Relaxed structures from a DFT study of C2H4 adsorbed on Si-terminated Mo3Si(110)

They can include metastable forms and reference structures, such as a clean host or a free molecule. Learned potentials proposed many of the starting structures, and made any amorphous part.

A slab (C2H4Mo48Si24), relaxed in rev-vdW-DF2 with the first 32 atoms held:
78
Lattice="11.9807 0 0 -3.9936 11.2955 0 0 0 22.5" pbc="T T F"
Si 5.99 0 6
Si 9.984 1.412 6
Si 1.997 2.824 6
Si 5.99 4.236 6
Si -1.997 5.648 6
Si 1.997 7.06 6
Si 5.99 8.472 6
Si -1.997 9.884 6
Mo 0.499 0.706 6.865
Mo 3.494 0.706 6.865
Mo -0.499 3.53 6.865
Mo 8.486 3.53 6.865
Mo 4.493 6.354 6.865
Mo 7.488 6.354 6.865
Mo 0.499 9.178 6.865
Mo 3.494 9.178 6.865
Mo 7.987 0.706 7.729
Mo 5.99 2.118 7.729
Mo 3.994 3.53 7.729
Mo 1.997 4.942 7.729
Mo 0 6.354 7.729
Mo -1.997 7.766 7.729
Mo 7.987 9.178 7.729
Mo 5.99 10.589 7.729
Mo 1.498 2.118 8.594
Mo 10.483 2.118 8.594
Mo 6.489 4.942 8.594
Mo 9.485 4.942 8.594
Mo 2.496 7.766 8.594
Mo 5.491 7.766 8.594
Mo -1.498 10.589 8.594
Mo 1.498 10.589 8.594
Si 0.009 0.014 9.433
Si 3.981 1.405 9.434
Si 7.986 2.842 9.445
Si -0.009 4.213 9.438
Si 3.986 5.65 9.447
Si 7.985 7.047 9.428
Si 0.01 8.479 9.44
Si 3.986 9.867 9.436
Mo 9.422 0.621 10.313
Mo 6.551 0.793 10.309
Mo 5.395 3.481 10.331
Mo 2.555 3.626 10.332
Mo 1.458 6.251 10.308
Mo -1.44 6.436 10.316
Mo -2.557 9.09 10.318
Mo 6.549 9.265 10.318
Mo 6.001 6.375 11.127
Mo 1.981 0.698 11.155
Mo -0.003 2.107 11.162
Mo 9.976 3.52 11.163
Mo 7.992 4.951 11.165
Mo 3.993 7.754 11.166
Mo 1.996 9.177 11.153
Mo -0.005 10.579 11.156
Mo 4.397 1.99 12.035
Mo 7.521 2.169 12.115
Mo 0.451 4.852 12.077
Mo 8.439 7.699 12.106
Mo -0.461 7.824 12.113
Mo 4.449 10.528 12.102
Mo 7.533 10.655 12.102
Mo 3.639 5.121 12.32
Si 6.031 0.059 12.684
Si 9.933 1.343 12.687
Si 2.063 2.901 12.693
Si 5.998 4.157 12.672
Si -1.943 5.707 12.686
Si 1.914 7 12.663
Si 6.033 8.528 12.689
Si -2.046 9.816 12.689
C 5.019 4.82 14.402
C 3.672 5.408 14.513
H 5.823 5.523 14.668
H 3.662 6.46 14.812
H 5.111 3.856 14.921
H 2.929 4.814 15.049

A slab (C2H4Mo48Si24), relaxed in rev-vdW-DF2 with the first 32 atoms held:
78
Lattice="11.9807 0 0 -3.9936 11.2955 0 0 0 22.5" pbc="T T F"
Si 5.99 0 6
Si 9.984 1.412 6
Si 1.997 2.824 6
Si 5.99 4.236 6
Si -1.997 5.648 6
Si 1.997 7.06 6
Si 5.99 8.472 6
Si -1.997 9.884 6
Mo 0.499 0.706 6.865
Mo 3.494 0.706 6.865
Mo -0.499 3.53 6.865
Mo 8.486 3.53 6.865
Mo 4.493 6.354 6.865
Mo 7.488 6.354 6.865
Mo 0.499 9.178 6.865
Mo 3.494 9.178 6.865
Mo 7.987 0.706 7.729
Mo 5.99 2.118 7.729
Mo 3.994 3.53 7.729
Mo 1.997 4.942 7.729
Mo 0 6.354 7.729
Mo -1.997 7.766 7.729
Mo 7.987 9.178 7.729
Mo 5.99 10.589 7.729
Mo 1.498 2.118 8.594
Mo 10.483 2.118 8.594
Mo 6.489 4.942 8.594
Mo 9.485 4.942 8.594
Mo 2.496 7.766 8.594
Mo 5.491 7.766 8.594
Mo -1.498 10.589 8.594
Mo 1.498 10.589 8.594
Si 0.007 0.017 9.432
Si 3.989 1.405 9.437
Si 7.999 2.841 9.443
Si 0 4.236 9.425
Si 3.993 5.665 9.442
Si 7.983 7.046 9.438
Si 0.022 8.479 9.437
Si 3.984 9.879 9.432
Mo 9.425 0.627 10.319
Mo 6.552 0.792 10.317
Mo 5.419 3.461 10.324
Mo 2.545 3.615 10.312
Mo -1.423 6.42 10.313
Mo -2.557 9.092 10.312
Mo 6.552 9.267 10.315
Mo 1.435 6.253 10.379
Mo 1.995 0.697 11.139
Mo 4.01 7.787 11.133
Mo 0.004 2.129 11.162
Mo 9.994 3.546 11.175
Mo 7.984 4.946 11.158
Mo 5.999 6.369 11.163
Mo 2.009 9.204 11.163
Mo 0.004 10.598 11.156
Mo 4.445 2.049 12.107
Mo 7.534 2.191 12.104
Mo 3.566 5.031 12.103
Mo 8.447 7.717 12.11
Mo -0.458 7.859 12.062
Mo 4.451 10.535 12.112
Mo 7.533 10.66 12.097
Mo 0.4 4.757 12.235
Si 6.04 0.084 12.692
Si 9.937 1.353 12.687
Si 2.071 2.838 12.665
Si 5.944 4.179 12.697
Si -1.97 5.737 12.689
Si 1.998 7.1 12.69
Si 6.032 8.543 12.687
Si -2.043 9.831 12.681
H 3.133 5.255 14.175
C 2.252 5.982 14.248
C 0.954 5.184 14.377
H 0.182 5.803 14.855
H 1.087 4.276 14.986
H 2.55 6.593 15.121

A slab (C2H4Mo48Si24), relaxed in rev-vdW-DF2 with the first 32 atoms held:
78
Lattice="11.9807 0 0 -3.9936 11.2955 0 0 0 22.5" pbc="T T F"
Si 5.99 0 6
Si 9.984 1.412 6
Si 1.997 2.824 6
Si 5.99 4.236 6
Si -1.997 5.648 6
Si 1.997 7.06 6
Si 5.99 8.472 6
Si -1.997 9.884 6
Mo 0.499 0.706 6.865
Mo 3.494 0.706 6.865
Mo -0.499 3.53 6.865
Mo 8.486 3.53 6.865
Mo 4.493 6.354 6.865
Mo 7.488 6.354 6.865
Mo 0.499 9.178 6.865
Mo 3.494 9.178 6.865
Mo 7.987 0.706 7.729
Mo 5.99 2.118 7.729
Mo 3.994 3.53 7.729
Mo 1.997 4.942 7.729
Mo 0 6.354 7.729
Mo -1.997 7.766 7.729
Mo 7.987 9.178 7.729
Mo 5.99 10.589 7.729
Mo 1.498 2.118 8.594
Mo 10.483 2.118 8.594
Mo 6.489 4.942 8.594
Mo 9.485 4.942 8.594
Mo 2.496 7.766 8.594
Mo 5.491 7.766 8.594
Mo -1.498 10.589 8.594
Mo 1.498 10.589 8.594
Si 0.013 0.013 9.436
Si 3.989 1.418 9.447
Si 7.99 2.838 9.434
Si -0.004 4.224 9.44
Si 4.012 5.663 9.438
Si 7.977 7.047 9.433
Si 0.011 8.478 9.428
Si 3.976 9.879 9.445
Mo 9.423 0.619 10.309
Mo 6.503 0.813 10.331
Mo 5.421 3.442 10.331
Mo 2.58 3.601 10.308
Mo 1.44 6.272 10.316
Mo -1.435 6.44 10.319
Mo -2.558 9.092 10.318
Mo 6.549 9.265 10.313
Mo -0.017 10.572 11.128
Mo 2.007 0.71 11.165
Mo 0.001 2.119 11.153
Mo 9.992 3.539 11.156
Mo 7.99 4.96 11.155
Mo 6 6.361 11.163
Mo 4 7.776 11.163
Mo 1.99 9.169 11.165
Mo 7.577 2.252 12.034
Mo 0.458 4.887 12.113
Mo 3.563 5.018 12.076
Mo 8.44 7.702 12.102
Mo -0.452 7.832 12.107
Mo 4.455 10.542 12.115
Mo 7.532 10.652 12.102
Mo 4.372 1.92 12.319
Si 6.066 0.019 12.671
Si 9.942 1.354 12.684
Si 2.025 2.921 12.663
Si 5.94 4.147 12.693
Si -1.949 5.717 12.69
Si 1.959 6.989 12.686
Si 6.038 8.543 12.687
Si -2.036 9.824 12.689
C 5.126 0.733 14.405
C 4.106 1.791 14.512
H 0.753 11.031 14.68
H 3.113 1.433 14.803
H 6.065 0.985 14.915
H 4.402 2.694 15.049

A slab (C2H4Mo48Si24), relaxed in rev-vdW-DF2 with the first 32 atoms held:
78
Lattice="11.9807 0 0 -3.9936 11.2955 0 0 0 22.5" pbc="T T F"
Si 5.99 0 6
Si 9.984 1.412 6
Si 1.997 2.824 6
Si 5.99 4.236 6
Si -1.997 5.648 6
Si 1.997 7.06 6
Si 5.99 8.472 6
Si -1.997 9.884 6
Mo 0.499 0.706 6.865
Mo 3.494 0.706 6.865
Mo -0.499 3.53 6.865
Mo 8.486 3.53 6.865
Mo 4.493 6.354 6.865
Mo 7.488 6.354 6.865
Mo 0.499 9.178 6.865
Mo 3.494 9.178 6.865
Mo 7.987 0.706 7.729
Mo 5.99 2.118 7.729
Mo 3.994 3.53 7.729
Mo 1.997 4.942 7.729
Mo 0 6.354 7.729
Mo -1.997 7.766 7.729
Mo 7.987 9.178 7.729
Mo 5.99 10.589 7.729
Mo 1.498 2.118 8.594
Mo 10.483 2.118 8.594
Mo 6.489 4.942 8.594
Mo 9.485 4.942 8.594
Mo 2.496 7.766 8.594
Mo 5.491 7.766 8.594
Mo -1.498 10.589 8.594
Mo 1.498 10.589 8.594
Si 11.973 0.002 9.447
Si 3.992 1.399 9.428
Si 7.997 2.831 9.44
Si -0.008 4.219 9.436
Si 4.003 5.662 9.432
Si 7.975 7.053 9.434
Si -0.001 8.49 9.445
Si 3.985 9.861 9.438
Mo 9.446 0.603 10.308
Mo 6.547 0.788 10.316
Mo 5.431 3.442 10.319
Mo 2.556 3.617 10.318
Mo 1.435 6.268 10.313
Mo -1.436 6.441 10.309
Mo -2.593 9.129 10.331
Mo 6.549 9.274 10.332
Mo 2.008 0.728 11.127
Mo 0 2.107 11.166
Mo 9.983 3.529 11.153
Mo 7.982 4.932 11.156
Mo 5.975 6.345 11.155
Mo 3.991 7.755 11.163
Mo 1.99 9.168 11.163
Mo 0.006 10.599 11.165
Mo 8.391 7.637 12.035
Mo 4.446 2.051 12.107
Mo 7.526 2.176 12.113
Mo 0.456 4.88 12.102
Mo 3.54 5.007 12.102
Mo -0.466 7.817 12.114
Mo 4.445 10.499 12.077
Mo 7.635 10.769 12.32
Si 6.045 0.059 12.686
Si 9.902 1.352 12.664
Si 2.04 2.88 12.689
Si 5.941 4.168 12.69
Si -1.956 5.706 12.684
Si 1.946 6.991 12.687
Si 6.057 8.549 12.693
Si -1.988 9.805 12.671
C -2.965 10.464 14.402
C 7.669 11.055 14.512
H -2.16 11.165 14.67
H 11.656 0.812 14.811
H -2.875 9.499 14.919
H 6.925 10.463 15.049

A slab (C2H4Mo48Si24), relaxed in rev-vdW-DF2 with the first 32 atoms held:
78
Lattice="11.9807 0 0 -3.9936 11.2955 0 0 0 22.5" pbc="T T F"
Si 5.99 0 6
Si 9.984 1.412 6
Si 1.997 2.824 6
Si 5.99 4.236 6
Si -1.997 5.648 6
Si 1.997 7.06 6
Si 5.99 8.472 6
Si -1.997 9.884 6
Mo 0.499 0.706 6.865
Mo 3.494 0.706 6.865
Mo -0.499 3.53 6.865
Mo 8.486 3.53 6.865
Mo 4.493 6.354 6.865
Mo 7.488 6.354 6.865
Mo 0.499 9.178 6.865
Mo 3.494 9.178 6.865
Mo 7.987 0.706 7.729
Mo 5.99 2.118 7.729
Mo 3.994 3.53 7.729
Mo 1.997 4.942 7.729
Mo 0 6.354 7.729
Mo -1.997 7.766 7.729
Mo 7.987 9.178 7.729
Mo 5.99 10.589 7.729
Mo 1.498 2.118 8.594
Mo 10.483 2.118 8.594
Mo 6.489 4.942 8.594
Mo 9.485 4.942 8.594
Mo 2.496 7.766 8.594
Mo 5.491 7.766 8.594
Mo -1.498 10.589 8.594
Mo 1.498 10.589 8.594
Si 0.013 0.008 9.431
Si 3.999 1.41 9.419
Si 7.986 2.832 9.421
Si -0.003 4.228 9.432
Si 4.004 5.674 9.446
Si 7.992 7.06 9.444
Si 3.985 9.862 9.443
Si 0.002 8.489 9.451
Mo 9.42 0.608 10.313
Mo 6.546 0.789 10.318
Mo 5.431 3.454 10.322
Mo 2.56 3.627 10.313
Mo 1.425 6.289 10.325
Mo -1.445 6.435 10.309
Mo 6.562 9.238 10.316
Mo -2.536 9.095 10.398
Mo 2.016 0.764 11.11
Mo -0.003 2.126 11.149
Mo 9.969 3.495 11.118
Mo 7.978 4.945 11.144
Mo 0.012 10.612 11.15
Mo 5.998 6.369 11.182
Mo 3.997 7.774 11.178
Mo 1.992 9.175 11.178
Mo 7.526 10.688 12.048
Mo 4.449 2.065 12.107
Mo 7.529 2.186 12.098
Mo 0.446 4.864 12.101
Mo 3.534 5.017 12.112
Mo -0.51 7.817 12.148
Mo 4.449 10.517 12.111
Mo 8.548 7.67 12.219
Si -1.947 5.561 12.638
Si 6.039 0.068 12.691
Si 9.929 1.352 12.678
Si 2.045 2.904 12.687
Si 5.945 4.181 12.69
Si 1.923 7.002 12.704
Si 6.089 8.546 12.707
Si -1.979 10.119 12.737
C -2.117 8.123 14.091
H -1.034 7.764 14.193
C -2.133 9.593 14.541
H 9.358 7.4 14.762
H -3.091 9.885 14.995
H -1.302 9.877 15.206
